Relaxed surfaces of BF3 (Pm-3m)

Miller indices refer to the conventional cell with roughly a = 3.2 Å. A slab's termination, or an adsorbate's site, needn't be the most stable one. Unless it was free, the lattice is the bulk crystal's, which may come from another functional.

A (110) slab (14 B and 42 F atoms), relaxed in r2SCAN with the first 28 atoms held:
56
Lattice="4.5424 0 0 0 6.4239 0 0 0 29.0783" pbc="T T F"
F 1.136 0 11.132
F 3.407 0 11.132
F 1.136 3.212 11.132
F 3.407 3.212 11.132
B 0 0 12.268
F 0 1.606 12.268
B 0 3.212 12.268
F 0 4.818 12.268
F 1.136 0 13.404
F 3.407 0 13.404
F 1.136 3.212 13.404
F 3.407 3.212 13.404
B 2.271 0 14.539
F 2.271 1.606 14.539
B 2.271 3.212 14.539
F 2.271 4.818 14.539
F 1.136 0 15.675
F 3.407 0 15.675
F 1.136 3.212 15.675
F 3.407 3.212 15.675
B 0 0 16.81
F 0 1.606 16.81
B 0 3.212 16.81
F 0 4.818 16.81
F 1.136 0 17.946
F 3.407 0 17.946
F 1.136 3.212 17.946
F 3.407 3.212 17.946
F 4.441 0 4.718
F 0.101 3.212 4.718
B 0.465 0 5.885
B 4.077 3.212 5.885
F 1.712 0 6.252
F 2.831 3.212 6.252
F 0 1.606 6.479
F 0 4.818 6.479
F 3.572 0 8.803
F 0.971 3.212 8.803
F 2.271 1.606 9.739
F 2.271 4.818 9.739
B 2.846 0 9.883
B 1.697 3.212 9.883
B 2.846 0 19.195
B 1.697 3.212 19.195
F 2.271 1.606 19.339
F 2.271 4.818 19.339
F 3.572 0 20.275
F 0.971 3.212 20.275
F 0 1.606 22.599
F 0 4.818 22.599
F 1.712 0 22.827
F 2.831 3.212 22.827
B 0.465 0 23.193
B 4.077 3.212 23.193
F 4.441 0 24.361
F 0.101 3.212 24.361

A (110) slab (7 B and 21 F atoms), relaxed in r2SCAN with the first 12 atoms held:
28
Lattice="3.2119 0 0 0 4.5424 0 0 0 27.9427" pbc="T T F"
B 0 0 11.132
F 1.606 0 11.132
F 0 1.136 12.268
F 0 3.407 12.268
B 0 2.271 13.404
F 1.606 2.271 13.404
F 0 1.136 14.539
F 0 3.407 14.539
B 0 0 15.675
F 1.606 0 15.675
F 0 1.136 16.81
F 0 3.407 16.81
F 1.606 0 2.909
B 0 0 3.695
F 0 1.153 4.259
F 0 3.389 4.259
F 1.606 2.271 6.543
B 0 2.271 7.319
F 0 1.118 7.886
F 0 3.425 7.886
F 1.606 2.271 18.841
B 0 2.271 19.582
F 0 1.118 20.155
F 0 3.424 20.155
F 1.606 0 22.386
B 0 0 23.155
F 0 1.154 23.72
F 0 3.389 23.72

A (100) slab (10 B and 30 F atoms), relaxed in r2SCAN with the first 22 atoms held:
40
Lattice="4.5424 0 0 0 4.5424 0 0 0 29.2397" pbc="T T F"
B 0 0 11.408
F 1.136 1.136 11.408
F 3.407 1.136 11.408
B 2.271 2.271 11.408
F 1.136 3.407 11.408
F 3.407 3.407 11.408
F 0 0 13.014
F 2.271 2.271 13.014
B 0 0 14.62
F 1.136 1.136 14.62
F 3.407 1.136 14.62
B 2.271 2.271 14.62
F 1.136 3.407 14.62
F 3.407 3.407 14.62
F 0 0 16.226
F 2.271 2.271 16.226
B 0 0 17.832
F 1.136 1.136 17.832
F 3.407 1.136 17.832
B 2.271 2.271 17.832
F 1.136 3.407 17.832
F 3.407 3.407 17.832
F 0 0 5.928
B 0 0 7.23
F 1.148 1.148 7.635
F 3.394 1.148 7.635
F 1.148 3.394 7.635
F 3.394 3.394 7.635
B 2.271 2.271 8.046
F 2.271 2.271 9.38
F 0 0 9.949
F 2.271 2.271 19.291
F 0 0 19.859
B 0 0 21.194
F 1.123 1.123 21.605
F 3.419 1.123 21.605
F 1.123 3.419 21.605
F 3.419 3.419 21.605
B 2.271 2.271 22.01
F 2.271 2.271 23.312
